Relaxed structures from a DFT study of an adatom of Sb on free-standing monolayer 2H-WS2

They can include metastable forms and reference structures, such as a clean host or a free molecule. Learned potentials proposed many of the starting structures, and made any amorphous part.

A slab (S72SbW36, charge -1, net moment 2 μB), relaxed in HSE06:
109
Lattice="18.9535 0 0 -9.4768 16.4142 0 0 0 19" pbc="T T F"
S -0.014 1.815 6.493
S 3.154 1.826 6.495
S 6.317 1.823 6.493
S 9.477 1.822 6.492
S 12.641 1.826 6.493
S 15.81 1.815 6.492
S -1.579 4.551 6.502
S 1.58 4.554 6.494
S 4.738 4.559 6.494
S 7.897 4.56 6.491
S 11.056 4.559 6.492
S 14.216 4.554 6.492
S -3.157 7.29 6.496
S -0.001 7.29 6.497
S 3.158 7.295 6.493
S 6.318 7.295 6.491
S 9.476 7.295 6.491
S 12.637 7.295 6.491
S -4.738 10.031 6.495
S -1.579 10.031 6.495
S 1.58 10.031 6.496
S 4.738 10.032 6.493
S 7.897 10.031 6.493
S 11.057 10.033 6.492
S -6.322 12.771 6.498
S -3.159 12.767 6.495
S 0 12.767 6.495
S 3.163 12.771 6.498
S 6.323 12.769 6.495
S 9.472 12.77 6.495
S -7.904 15.507 6.504
S -4.744 15.504 6.498
S -1.58 15.502 6.495
S 1.585 15.503 6.497
S 4.746 15.506 6.503
S 7.898 15.519 6.493
W 1.566 2.728 8.047
W 11.056 2.736 8.049
W 14.229 2.728 8.045
W 6.319 5.472 8.05
W 9.476 5.472 8.049
W 12.635 5.472 8.048
W 7.897 8.206 8.05
W 11.056 8.207 8.049
W 7.897 13.694 8.047
W 3.155 0.006 8.056
W 6.317 0 8.052
W 9.478 0 8.052
W 12.64 0.006 8.055
W 15.806 0.007 8.071
W 18.942 0.006 8.071
W 4.739 2.736 8.051
W 7.897 2.736 8.05
W 17.374 2.722 8.07
W 0.004 5.464 8.055
W 3.16 5.472 8.051
W 15.791 5.464 8.054
W -4.738 8.206 8.051
W -1.579 8.207 8.053
W 1.579 8.206 8.052
W 4.739 8.207 8.051
W -6.318 10.944 8.052
W -3.159 10.943 8.053
W 0 10.943 8.053
W 3.16 10.944 8.053
W 6.318 10.942 8.051
W 9.477 10.942 8.05
W -4.738 13.678 8.054
W -1.579 13.678 8.053
W 1.58 13.678 8.054
W 4.746 13.679 8.056
W 11.049 13.679 8.056
S -0.019 1.813 9.647
S 3.154 1.83 9.612
S 6.318 1.824 9.61
S 9.478 1.825 9.609
S 12.641 1.831 9.61
S 15.813 1.813 9.646
S -1.58 4.561 9.618
S 1.583 4.552 9.612
S 4.739 4.56 9.607
S 7.898 4.561 9.608
S 11.056 4.56 9.605
S 14.212 4.552 9.61
S -3.16 7.291 9.609
S 0 7.291 9.61
S 3.159 7.294 9.61
S 6.32 7.294 9.609
S 9.476 7.294 9.608
S 12.636 7.294 9.608
S -4.739 10.03 9.609
S -1.579 10.031 9.612
S 1.58 10.03 9.61
S 4.739 10.031 9.61
S 7.898 10.03 9.607
S 11.056 10.031 9.609
S -6.321 12.767 9.61
S -3.158 12.766 9.612
S 0 12.766 9.612
S 3.162 12.768 9.611
S 6.326 12.767 9.612
S 9.469 12.767 9.612
S -7.896 15.501 9.62
S -4.741 15.505 9.611
S -1.579 15.503 9.61
S 1.583 15.505 9.61
S 4.737 15.502 9.619
S 7.897 15.524 9.647
Sb 17.374 0.913 12.509

A slab (S72SbW36, charge -2, net moment 1 μB), relaxed in r2SCAN+rVV10:
109
Lattice="19.0199 0 0 -9.5099 16.4717 0 0 0 19" pbc="T T F"
S 0.001 1.839 6.744
S 15.851 1.839 6.745
S 6.333 12.806 6.744
S 9.519 12.807 6.745
S -7.916 15.552 6.743
S 4.747 15.552 6.744
S 3.165 1.827 6.765
S 6.341 1.829 6.765
S 9.511 1.829 6.765
S 12.685 1.827 6.764
S -1.585 4.57 6.771
S 1.585 4.577 6.765
S 4.754 4.576 6.765
S 7.925 4.575 6.765
S 11.098 4.575 6.765
S 14.267 4.578 6.765
S -3.168 7.321 6.771
S 0 7.322 6.771
S 3.169 7.321 6.769
S 6.34 7.322 6.765
S 9.511 7.323 6.765
S 12.681 7.321 6.769
S -4.754 10.068 6.771
S -1.585 10.065 6.774
S 1.586 10.067 6.771
S 4.753 10.068 6.766
S 7.925 10.071 6.763
S 11.098 10.066 6.765
S -6.344 12.813 6.77
S -3.169 12.81 6.771
S 0.001 12.811 6.771
S 3.174 12.813 6.77
S -4.754 15.555 6.766
S -1.585 15.554 6.769
S 1.586 15.554 6.766
S 7.925 15.556 6.773
W 0.025 0.014 8.303
W 6.339 0 8.326
W 9.512 0 8.326
W 15.825 0.013 8.303
W 1.573 2.743 8.321
W 4.755 2.745 8.323
W 7.926 2.744 8.324
W 11.098 2.743 8.323
W 14.275 2.743 8.32
W 17.437 2.725 8.32
W 0.001 5.489 8.328
W 3.17 5.489 8.326
W 6.34 5.491 8.324
W 9.511 5.491 8.324
W 12.682 5.488 8.326
W 15.849 5.488 8.328
W -4.754 8.236 8.33
W -1.584 8.234 8.332
W 1.586 8.236 8.33
W 4.756 8.237 8.326
W 7.925 8.239 8.323
W 11.094 8.238 8.326
W -6.342 10.981 8.328
W -3.171 10.982 8.332
W 0.002 10.982 8.332
W 3.172 10.982 8.328
W 6.338 10.991 8.32
W 9.514 10.99 8.32
W -4.756 13.728 8.328
W -1.584 13.726 8.33
W 1.587 13.727 8.328
W 4.772 13.736 8.32
W 7.924 13.698 8.303
W 11.08 13.738 8.321
W -6.347 16.462 8.321
W 3.178 16.464 8.32
S -0.001 1.812 9.889
S 3.163 1.826 9.879
S 6.339 1.831 9.884
S 9.513 1.831 9.884
S 12.687 1.826 9.88
S 15.853 1.812 9.887
S -1.585 4.56 9.882
S 1.585 4.57 9.886
S 4.755 4.574 9.884
S 7.925 4.575 9.883
S 11.097 4.573 9.884
S 14.267 4.57 9.886
S -3.169 7.317 9.89
S 0.001 7.318 9.891
S 3.172 7.319 9.887
S 6.343 7.322 9.884
S 9.508 7.323 9.884
S 12.678 7.319 9.886
S -4.758 10.068 9.891
S -1.585 10.065 9.891
S 1.589 10.067 9.891
S 4.76 10.071 9.885
S 7.925 10.073 9.88
S 11.092 10.07 9.886
S -6.353 12.818 9.883
S -3.171 12.813 9.891
S 0.003 12.814 9.891
S 3.183 12.818 9.884
S 6.355 12.821 9.889
S 9.497 12.822 9.887
S -7.941 15.564 9.889
S -4.76 15.559 9.886
S -1.585 15.558 9.887
S 1.592 15.558 9.885
S 4.771 15.564 9.889
S 7.924 15.556 9.905
Sb 7.924 15.555 12.257

A slab (S72SbW36, charge +1, net moment 2 μB), relaxed in HSE06:
109
Lattice="18.9535 0 0 -9.4768 16.4142 0 0 0 19" pbc="T T F"
S 3.15 1.817 6.724
S 6.305 1.817 6.718
S 9.462 1.816 6.715
S 12.62 1.817 6.718
S 15.775 1.817 6.723
S -1.598 4.555 6.724
S 1.57 4.555 6.724
S 4.725 4.552 6.721
S 7.883 4.552 6.715
S 11.042 4.552 6.715
S 14.2 4.552 6.721
S -3.175 7.287 6.718
S -0.014 7.284 6.721
S 3.146 7.287 6.718
S 6.304 7.287 6.715
S 9.462 7.287 6.714
S 12.62 7.287 6.715
S -4.753 10.022 6.715
S -1.594 10.021 6.715
S 1.565 10.021 6.715
S 4.725 10.022 6.715
S 7.884 10.022 6.715
S 11.041 10.022 6.715
S -6.333 12.756 6.718
S -3.174 12.758 6.715
S -0.014 12.758 6.714
S 3.146 12.758 6.715
S 6.304 12.756 6.718
S 9.462 12.757 6.721
S -7.911 15.488 6.724
S -4.755 15.495 6.722
S -1.595 15.495 6.715
S 1.566 15.495 6.715
S 4.726 15.495 6.721
S 7.882 15.488 6.723
S -0.014 1.815 6.756
W 1.593 2.744 8.288
W 4.731 2.728 8.282
W 7.885 2.729 8.275
W 11.04 2.729 8.275
W 14.194 2.728 8.282
W 17.332 2.744 8.287
W -0.014 5.463 8.284
W 3.149 5.469 8.282
W 6.306 5.465 8.276
W 9.462 5.464 8.273
W 12.618 5.465 8.276
W 15.776 5.469 8.282
W -1.595 8.2 8.277
W 1.567 8.2 8.277
W 4.726 8.2 8.275
W 7.884 8.198 8.273
W 11.041 8.198 8.273
W 14.198 8.2 8.275
W -3.174 10.934 8.273
W -0.014 10.934 8.273
W 3.145 10.934 8.273
W 6.304 10.932 8.275
W 9.462 10.931 8.276
W 12.621 10.932 8.275
W -4.752 13.668 8.277
W -1.594 13.67 8.273
W 1.565 13.67 8.273
W 4.724 13.668 8.276
W 7.88 13.664 8.282
W 11.045 13.664 8.282
W -6.332 16.406 8.284
W -3.171 16.407 8.277
W -0.014 16.406 8.273
W 3.143 16.407 8.276
W 6.304 16.406 8.284
W 9.462 16.373 8.288
S -0.014 1.815 9.796
S 3.162 1.814 9.845
S 6.313 1.815 9.836
S 9.462 1.815 9.833
S 12.612 1.815 9.836
S 15.763 1.814 9.845
S -1.601 4.567 9.845
S 1.573 4.567 9.845
S 4.732 4.556 9.839
S 7.886 4.552 9.834
S 11.039 4.552 9.834
S 14.193 4.556 9.838
S -3.177 7.295 9.836
S -0.014 7.293 9.836
S 3.149 7.295 9.836
S 6.306 7.289 9.834
S 9.462 7.287 9.832
S 12.619 7.289 9.834
S -4.753 10.023 9.833
S -1.594 10.025 9.833
S 1.565 10.025 9.833
S 4.724 10.023 9.833
S 7.883 10.019 9.834
S 11.042 10.019 9.834
S 9.462 12.749 9.838
S -6.327 12.751 9.836
S -3.171 12.757 9.833
S -0.014 12.758 9.831
S 3.142 12.757 9.833
S 6.298 12.751 9.836
S -7.901 15.479 9.845
S -4.747 15.491 9.836
S -1.592 15.493 9.833
S 1.563 15.493 9.833
S 4.719 15.491 9.836
S 7.873 15.479 9.845
Sb -0.019 1.813 12.286

A slab (S72SbW36, net moment 3 μB), relaxed in HSE06:
109
Lattice="18.9535 0 0 -9.4768 16.4142 0 0 0 19" pbc="T T F"
S 0 1.823 6.103
S 3.159 1.823 6.102
S 6.318 1.823 6.102
S 9.477 1.823 6.102
S 12.636 1.823 6.102
S 15.795 1.823 6.103
S -1.579 4.559 6.103
S 1.579 4.559 6.102
S 4.738 4.559 6.102
S 7.897 4.559 6.102
S 11.056 4.559 6.102
S 14.215 4.559 6.102
S -3.159 7.295 6.102
S 0 7.295 6.102
S 3.159 7.295 6.102
S 6.318 7.295 6.102
S 9.477 7.295 6.102
S 12.636 7.295 6.102
S -4.738 10.031 6.102
S -1.579 10.031 6.102
S 1.579 10.031 6.102
S 4.738 10.031 6.102
S 7.897 10.031 6.102
S 11.056 10.031 6.102
S -6.318 12.767 6.102
S -3.159 12.766 6.102
S 0 12.766 6.102
S 3.159 12.767 6.102
S 6.318 12.767 6.102
S 9.477 12.767 6.102
S -7.898 15.502 6.103
S -4.739 15.502 6.103
S -1.579 15.502 6.102
S 1.58 15.502 6.102
S 4.739 15.503 6.103
S 7.897 15.503 6.103
W 0 0 7.662
W 3.159 0 7.661
W 6.318 0 7.66
W 9.477 0 7.66
W 12.636 0 7.661
W 15.795 0 7.662
W -1.579 2.735 7.662
W 1.58 2.736 7.66
W 4.739 2.736 7.66
W 7.897 2.736 7.66
W 11.056 2.736 7.66
W 14.215 2.736 7.66
W -3.159 5.471 7.661
W 0 5.471 7.661
W 3.159 5.471 7.66
W 6.318 5.471 7.66
W 9.477 5.471 7.66
W 12.636 5.471 7.66
W -4.738 8.207 7.66
W -1.579 8.207 7.661
W 1.58 8.207 7.66
W 4.738 8.207 7.66
W 7.897 8.207 7.66
W 11.056 8.207 7.66
W -6.318 10.943 7.66
W -3.159 10.943 7.66
W 0 10.943 7.66
W 3.159 10.943 7.66
W 6.318 10.942 7.66
W 9.477 10.942 7.66
W -7.897 13.678 7.661
W -4.738 13.678 7.661
W -1.579 13.678 7.66
W 1.58 13.678 7.661
W 4.739 13.678 7.661
W 7.897 13.678 7.66
S 0.001 1.824 9.219
S 3.159 1.824 9.218
S 6.318 1.824 9.218
S 9.477 1.824 9.218
S 12.635 1.824 9.218
S 15.794 1.824 9.219
S -1.579 4.56 9.219
S 1.58 4.559 9.218
S 4.739 4.559 9.218
S 7.897 4.559 9.218
S 11.056 4.559 9.218
S 14.215 4.559 9.218
S -3.159 7.295 9.219
S 0 7.295 9.219
S 3.159 7.295 9.218
S 6.318 7.295 9.218
S 9.477 7.295 9.218
S 12.636 7.295 9.218
S -4.738 10.031 9.218
S -1.579 10.031 9.219
S 1.58 10.031 9.218
S 4.739 10.031 9.218
S 7.897 10.031 9.218
S 11.056 10.031 9.218
S -6.318 12.766 9.219
S -3.159 12.766 9.219
S 0 12.766 9.219
S 3.159 12.766 9.219
S 6.318 12.766 9.218
S 9.477 12.766 9.218
S -7.897 15.502 9.219
S -4.738 15.502 9.219
S -1.579 15.502 9.218
S 1.579 15.502 9.219
S 4.738 15.502 9.219
S 7.897 15.501 9.219
Sb 17.368 0.911 12.898

A slab (S72SbW36, charge -1, net moment 4 μB), relaxed in HSE06:
109
Lattice="18.9535 0 0 -9.4768 16.4142 0 0 0 19" pbc="T T F"
S 0 1.825 6.122
S 3.158 1.824 6.121
S 6.318 1.823 6.12
S 9.477 1.824 6.12
S 12.635 1.824 6.121
S 15.796 1.824 6.122
S -1.581 4.559 6.122
S 1.579 4.559 6.121
S 4.738 4.56 6.12
S 7.896 4.559 6.12
S 11.057 4.559 6.12
S 14.215 4.561 6.121
S -3.159 7.295 6.121
S -0.001 7.296 6.121
S 3.157 7.295 6.12
S 6.318 7.295 6.12
S 9.476 7.296 6.12
S 12.634 7.295 6.12
S -4.738 10.032 6.12
S -1.58 10.031 6.121
S 1.58 10.031 6.12
S 4.738 10.032 6.12
S 7.896 10.031 6.12
S 11.056 10.03 6.12
S -6.319 12.766 6.121
S -3.158 12.766 6.12
S 0 12.768 6.121
S 3.159 12.767 6.121
S 6.319 12.766 6.121
S 9.477 12.767 6.121
S -7.897 15.502 6.122
S -4.739 15.503 6.121
S -1.58 15.502 6.12
S 1.581 15.502 6.121
S 4.74 15.504 6.122
S 7.897 15.503 6.122
W 0.001 0 7.678
W 3.159 0.001 7.676
W 6.318 0 7.675
W 9.477 0 7.676
W 12.636 0 7.676
W 15.795 0 7.678
W -1.579 2.736 7.678
W 1.58 2.736 7.676
W 4.739 2.736 7.675
W 7.897 2.736 7.675
W 11.056 2.736 7.676
W 14.215 2.736 7.676
W -3.159 5.472 7.676
W 0 5.472 7.676
W 3.159 5.472 7.675
W 6.317 5.471 7.675
W 9.476 5.471 7.675
W 12.635 5.472 7.676
W -4.739 8.207 7.676
W -1.58 8.208 7.676
W 1.579 8.208 7.676
W 4.738 8.207 7.675
W 7.897 8.207 7.675
W 11.055 8.207 7.675
W -6.318 10.943 7.675
W -3.159 10.943 7.676
W 0 10.943 7.676
W 3.159 10.943 7.676
W 6.318 10.943 7.675
W 9.476 10.942 7.675
W -7.897 13.678 7.676
W -4.739 13.679 7.676
W -1.579 13.679 7.676
W 1.58 13.679 7.676
W 4.739 13.679 7.676
W 7.898 13.678 7.676
S 0.001 1.825 9.232
S 3.159 1.824 9.231
S 6.319 1.823 9.23
S 9.477 1.825 9.231
S 12.634 1.824 9.231
S 15.795 1.824 9.232
S -1.581 4.56 9.232
S 1.58 4.56 9.231
S 4.739 4.561 9.23
S 7.896 4.559 9.23
S 11.056 4.559 9.231
S 14.214 4.561 9.231
S -3.159 7.295 9.231
S 0 7.297 9.231
S 3.158 7.295 9.23
S 6.318 7.295 9.23
S 9.476 7.296 9.23
S 12.634 7.295 9.231
S -4.739 10.032 9.231
S -1.581 10.031 9.231
S 1.58 10.031 9.231
S 4.738 10.032 9.23
S 7.896 10.03 9.23
S 11.056 10.03 9.23
S -6.318 12.766 9.231
S -3.158 12.766 9.231
S 0 12.768 9.231
S 3.158 12.767 9.231
S 6.319 12.765 9.231
S 9.477 12.766 9.231
S -7.896 15.501 9.232
S -4.738 15.503 9.231
S -1.58 15.502 9.231
S 1.58 15.502 9.231
S 4.739 15.503 9.232
S 7.897 15.501 9.232
Sb 17.398 0.886 12.88

A slab (S72SbW36, charge +1, net moment 2 μB), relaxed in rev-vdW-DF2:
109
Lattice="19.0394 0 0 -9.5197 16.4886 0 0 0 19" pbc="T T F"
S 0.006 1.839 6.707
S 3.176 1.834 6.71
S 6.347 1.833 6.706
S 9.519 1.833 6.706
S 12.691 1.833 6.709
S 15.862 1.839 6.706
S -1.587 4.579 6.711
S 1.589 4.582 6.709
S 4.761 4.58 6.706
S 7.933 4.58 6.705
S 11.105 4.58 6.705
S 14.277 4.582 6.708
S -3.174 7.328 6.707
S 0 7.328 6.707
S 3.174 7.328 6.707
S 6.347 7.327 6.706
S 9.519 7.327 6.706
S 12.692 7.328 6.706
S -4.761 10.076 6.707
S -1.586 10.077 6.706
S 1.588 10.077 6.707
S 4.76 10.074 6.708
S 7.933 10.073 6.71
S 11.106 10.073 6.708
S -6.347 12.825 6.712
S -3.173 12.825 6.707
S 0.001 12.826 6.707
S 3.174 12.826 6.711
S 6.343 12.817 6.706
S 9.524 12.816 6.707
S -7.925 15.573 6.707
S -4.758 15.574 6.709
S -1.587 15.573 6.706
S 1.585 15.574 6.708
S 4.753 15.574 6.706
S 7.934 15.572 6.733
W 0.03 0.017 8.284
W 3.18 0.002 8.288
W 6.349 0.002 8.283
W 9.518 0.002 8.283
W 12.687 0.002 8.286
W 15.837 0.018 8.283
W -1.587 2.745 8.288
W 4.763 2.75 8.284
W 7.933 2.749 8.282
W 11.103 2.75 8.283
W 1.591 2.753 8.288
W 14.275 2.753 8.286
W -3.175 5.497 8.284
W 0.002 5.497 8.285
W 3.176 5.497 8.284
W 6.347 5.495 8.282
W 9.519 5.495 8.282
W 12.69 5.497 8.283
W -4.761 8.244 8.283
W -1.587 8.244 8.282
W 1.587 8.244 8.283
W 4.761 8.242 8.283
W 7.933 8.24 8.284
W 11.105 8.241 8.283
W -6.347 10.99 8.285
W -3.173 10.993 8.282
W 0 10.993 8.282
W 3.174 10.991 8.284
W 6.345 10.986 8.287
W 9.522 10.985 8.287
W -7.935 13.742 8.288
W -4.758 13.742 8.285
W -1.586 13.742 8.283
W 1.586 13.742 8.284
W 4.762 13.742 8.287
W 7.934 13.706 8.283
S 7.932 15.571 9.798
S 0.007 1.844 9.866
S 3.181 1.836 9.862
S 6.349 1.833 9.86
S 9.518 1.833 9.859
S 12.686 1.836 9.861
S 15.859 1.844 9.865
S -1.587 4.583 9.86
S 1.59 4.587 9.861
S 4.762 4.582 9.86
S 7.933 4.58 9.858
S 11.104 4.581 9.859
S 14.275 4.586 9.86
S -3.174 7.33 9.859
S 0 7.33 9.859
S 3.173 7.328 9.859
S 6.346 7.325 9.859
S 9.519 7.325 9.859
S 12.692 7.328 9.859
S -4.759 10.075 9.859
S -1.586 10.076 9.858
S 1.586 10.076 9.859
S 4.757 10.071 9.861
S 7.933 10.068 9.862
S 11.109 10.069 9.861
S -6.344 12.823 9.86
S -3.172 12.824 9.859
S -0.001 12.824 9.859
S 3.171 12.824 9.86
S 6.34 12.813 9.865
S 9.526 12.813 9.865
S -7.919 15.572 9.866
S -4.753 15.573 9.861
S -1.586 15.573 9.859
S 1.58 15.573 9.86
S 4.748 15.573 9.864
Sb 7.932 15.571 12.295

A slab (S72SbW36, net moment 3 μB), relaxed in r2SCAN+rVV10:
109
Lattice="19.0199 0 0 -9.5099 16.4717 0 0 0 19" pbc="T T F"
S -0.001 1.83 6.373
S 3.171 1.829 6.373
S 6.34 1.83 6.374
S 9.51 1.83 6.374
S 12.679 1.829 6.373
S 15.851 1.83 6.373
S -1.585 4.574 6.376
S 1.585 4.577 6.373
S 4.755 4.576 6.373
S 7.925 4.575 6.374
S 11.095 4.576 6.373
S 14.265 4.577 6.373
S -3.17 7.32 6.375
S 0 7.32 6.375
S 3.17 7.321 6.374
S 6.34 7.321 6.374
S 9.51 7.321 6.374
S 12.68 7.321 6.374
S -4.754 10.066 6.375
S -1.585 10.066 6.376
S 1.585 10.066 6.375
S 4.754 10.066 6.374
S 7.925 10.066 6.373
S 11.096 10.066 6.374
S -6.34 12.812 6.375
S -3.17 12.811 6.376
S 0 12.811 6.376
S 3.17 12.812 6.375
S 6.339 12.811 6.373
S 9.511 12.811 6.373
S -7.926 15.557 6.376
S -4.755 15.556 6.375
S -1.585 15.556 6.375
S 1.586 15.556 6.375
S 4.756 15.557 6.376
S 7.925 15.558 6.373
W -0.001 0 7.938
W 3.17 0.001 7.938
W 6.34 0 7.938
W 9.51 0 7.938
W 12.681 0.001 7.938
W 15.851 0 7.938
W -1.585 2.744 7.938
W 1.586 2.746 7.933
W 4.756 2.745 7.936
W 7.925 2.745 7.937
W 11.095 2.745 7.936
W 14.264 2.746 7.933
W -3.17 5.49 7.938
W 0 5.49 7.938
W 3.17 5.491 7.936
W 6.34 5.491 7.936
W 9.51 5.491 7.936
W 12.68 5.491 7.936
W -4.755 8.236 7.938
W -1.585 8.236 7.938
W 1.585 8.236 7.938
W 4.755 8.236 7.937
W 7.925 8.236 7.936
W 11.095 8.236 7.937
W -6.34 10.981 7.938
W -3.17 10.981 7.938
W 0 10.981 7.938
W 3.17 10.981 7.938
W 6.34 10.981 7.936
W 9.51 10.981 7.936
W -7.926 13.726 7.938
W -4.755 13.727 7.938
W -1.585 13.726 7.938
W 1.585 13.727 7.938
W 4.756 13.726 7.938
W 7.925 13.725 7.933
S 0.003 1.832 9.499
S 3.17 1.831 9.499
S 6.34 1.831 9.5
S 9.51 1.831 9.5
S 12.68 1.831 9.499
S 15.848 1.832 9.498
S -1.585 4.575 9.502
S 1.586 4.575 9.499
S 4.755 4.576 9.499
S 7.925 4.576 9.499
S 11.095 4.576 9.499
S 14.264 4.575 9.499
S -3.17 7.32 9.5
S 0 7.32 9.5
S 3.171 7.32 9.5
S 6.34 7.321 9.499
S 9.51 7.321 9.499
S 12.68 7.32 9.5
S -4.755 10.066 9.5
S -1.585 10.066 9.501
S 1.586 10.066 9.5
S 4.756 10.066 9.5
S 7.925 10.066 9.499
S 11.095 10.066 9.5
S -6.341 12.811 9.5
S -3.17 12.811 9.501
S 0 12.811 9.501
S 3.171 12.811 9.5
S 6.341 12.811 9.499
S 9.509 12.811 9.499
S -7.925 15.557 9.502
S -4.755 15.557 9.5
S -1.585 15.557 9.5
S 1.586 15.557 9.5
S 4.756 15.557 9.502
S 7.925 15.554 9.498
Sb 17.434 0.916 12.627

A slab (S72SbW36, net moment 3 μB), relaxed in rev-vdW-DF2:
109
Lattice="19.0394 0 0 -9.5197 16.4886 0 0 0 19" pbc="T T F"
S -0.001 1.831 6.431
S 3.174 1.831 6.429
S 6.347 1.831 6.43
S 9.52 1.831 6.431
S 12.693 1.831 6.43
S 15.868 1.832 6.431
S -1.587 4.579 6.433
S 1.586 4.582 6.43
S 4.76 4.58 6.429
S 7.933 4.58 6.43
S 11.106 4.58 6.431
S 14.28 4.581 6.43
S -3.173 7.327 6.432
S -0.001 7.328 6.432
S 3.173 7.329 6.43
S 6.346 7.328 6.429
S 9.52 7.328 6.43
S 12.693 7.328 6.431
S -4.76 10.076 6.431
S -1.587 10.076 6.432
S 1.586 10.076 6.431
S 4.759 10.076 6.43
S 7.933 10.076 6.43
S 11.107 10.076 6.43
S -6.347 12.825 6.432
S -3.173 12.824 6.431
S 0.001 12.824 6.432
S 3.174 12.825 6.432
S 6.346 12.824 6.429
S 9.521 12.824 6.429
S -7.934 15.573 6.432
S -4.76 15.572 6.431
S -1.586 15.572 6.431
S 1.588 15.573 6.432
S 4.762 15.574 6.433
S 7.934 15.575 6.431
W 0 0.001 8.009
W 3.173 0 8.007
W 6.346 0 8.006
W 9.52 0 8.007
W 12.694 0.001 8.008
W 15.868 0.001 8.009
W -1.586 2.747 8.01
W 1.588 2.749 8.002
W 4.761 2.748 8.005
W 7.933 2.748 8.005
W 11.106 2.748 8.006
W 14.279 2.749 8.003
W -3.174 5.495 8.008
W 0 5.496 8.008
W 3.174 5.496 8.005
W 6.347 5.496 8.004
W 9.52 5.496 8.005
W 12.692 5.496 8.006
W -4.76 8.244 8.007
W -1.587 8.244 8.008
W 1.586 8.244 8.006
W 4.76 8.244 8.005
W 7.933 8.244 8.005
W 11.106 8.244 8.006
W -6.347 10.992 8.006
W -3.173 10.992 8.007
W 0 10.992 8.007
W 3.173 10.993 8.006
W 6.346 10.992 8.005
W 9.52 10.992 8.005
W -7.934 13.741 8.007
W -4.76 13.74 8.007
W -1.586 13.74 8.007
W 1.587 13.741 8.007
W 4.762 13.741 8.007
W 7.934 13.739 8.002
S 0.003 1.833 9.582
S 3.174 1.833 9.581
S 6.346 1.832 9.581
S 9.52 1.832 9.581
S 12.693 1.833 9.582
S 15.865 1.833 9.582
S -1.586 4.58 9.586
S 1.588 4.58 9.581
S 4.761 4.58 9.58
S 7.933 4.58 9.58
S 11.105 4.58 9.581
S 14.278 4.58 9.582
S -3.174 7.328 9.583
S 0 7.328 9.582
S 3.174 7.328 9.581
S 6.347 7.328 9.58
S 9.519 7.328 9.581
S 12.692 7.328 9.582
S -4.76 10.076 9.582
S -1.587 10.076 9.582
S 1.587 10.076 9.582
S 4.76 10.076 9.581
S 7.933 10.076 9.58
S 11.106 10.076 9.581
S -6.347 12.824 9.582
S -3.173 12.824 9.582
S 0 12.824 9.582
S 3.174 12.824 9.582
S 6.348 12.823 9.581
S 9.519 12.823 9.581
S -7.933 15.573 9.585
S -4.76 15.573 9.582
S -1.587 15.573 9.581
S 1.587 15.573 9.582
S 4.761 15.573 9.585
S 7.934 15.57 9.582
Sb 17.45 0.916 12.571

A slab (S72SbW36, charge -1), relaxed in rev-vdW-DF2:
109
Lattice="19.0394 0 0 -9.5197 16.4886 0 0 0 19" pbc="T T F"
S 0.002 1.846 6.729
S 15.865 1.846 6.73
S 6.335 12.816 6.73
S 9.531 12.816 6.73
S -7.92 15.567 6.73
S 4.747 15.567 6.73
S 3.17 1.83 6.758
S 6.347 1.831 6.761
S 9.52 1.831 6.761
S 12.696 1.83 6.758
S -1.587 4.578 6.764
S 1.586 4.584 6.76
S 4.759 4.581 6.761
S 7.933 4.58 6.762
S 11.107 4.581 6.761
S 14.281 4.584 6.76
S -3.172 7.33 6.767
S -0.001 7.33 6.767
S 3.172 7.329 6.766
S 6.346 7.329 6.761
S 9.521 7.329 6.762
S 12.695 7.329 6.766
S -4.758 10.077 6.767
S -1.587 10.076 6.77
S 1.585 10.077 6.766
S 4.756 10.075 6.76
S 7.933 10.08 6.759
S 11.11 10.075 6.76
S -6.348 12.825 6.764
S -3.173 12.823 6.767
S -0.001 12.823 6.766
S 3.174 12.825 6.763
S -4.757 15.57 6.76
S -1.587 15.571 6.765
S 1.584 15.57 6.759
S 7.933 15.573 6.751
W 0.027 0.016 8.298
W 6.344 0 8.337
W 9.522 0 8.337
W 15.84 0.015 8.298
W 1.575 2.747 8.328
W 4.759 2.747 8.334
W 7.933 2.747 8.336
W 11.108 2.747 8.334
W 14.291 2.747 8.328
W 17.453 2.727 8.324
W -3.174 5.495 8.338
W 0.001 5.495 8.338
W 3.172 5.494 8.337
W 6.346 5.497 8.336
W 9.52 5.497 8.336
W 12.694 5.494 8.338
W -4.758 8.245 8.343
W -1.587 8.243 8.344
W 1.585 8.245 8.342
W 4.761 8.246 8.337
W 7.933 8.246 8.334
W 11.105 8.246 8.338
W -6.348 10.992 8.339
W -3.174 10.993 8.344
W 0.001 10.993 8.344
W 3.175 10.992 8.338
W 6.342 11.002 8.328
W 9.524 11.003 8.328
W -4.76 13.742 8.338
W -1.587 13.739 8.342
W 1.587 13.742 8.337
W 7.933 13.71 8.298
W 4.778 13.751 8.324
W 11.088 13.752 8.324
W -6.353 16.479 8.328
W 3.18 16.48 8.327
S -0.004 1.808 9.908
S 3.165 1.827 9.903
S 6.344 1.833 9.911
S 9.522 1.832 9.911
S 12.701 1.827 9.903
S 15.87 1.809 9.908
S -1.586 4.562 9.906
S 1.584 4.573 9.911
S 4.759 4.578 9.911
S 7.933 4.58 9.911
S 11.107 4.577 9.911
S 14.282 4.573 9.911
S -3.173 7.325 9.918
S 0 7.325 9.918
S 3.175 7.327 9.913
S 6.348 7.33 9.911
S 9.518 7.33 9.911
S 12.691 7.327 9.914
S -4.763 10.078 9.918
S -1.586 10.076 9.919
S 1.59 10.078 9.917
S 4.765 10.082 9.911
S 7.933 10.086 9.904
S 11.101 10.082 9.912
S -6.362 12.834 9.906
S -3.176 12.826 9.918
S 0.003 12.826 9.917
S 3.189 12.833 9.905
S 6.364 12.84 9.908
S 9.502 12.84 9.909
S -7.956 15.581 9.908
S -4.767 15.574 9.911
S -1.587 15.575 9.913
S 1.594 15.574 9.911
S 4.782 15.58 9.908
S 7.933 15.572 9.905
Sb 7.935 15.575 12.271
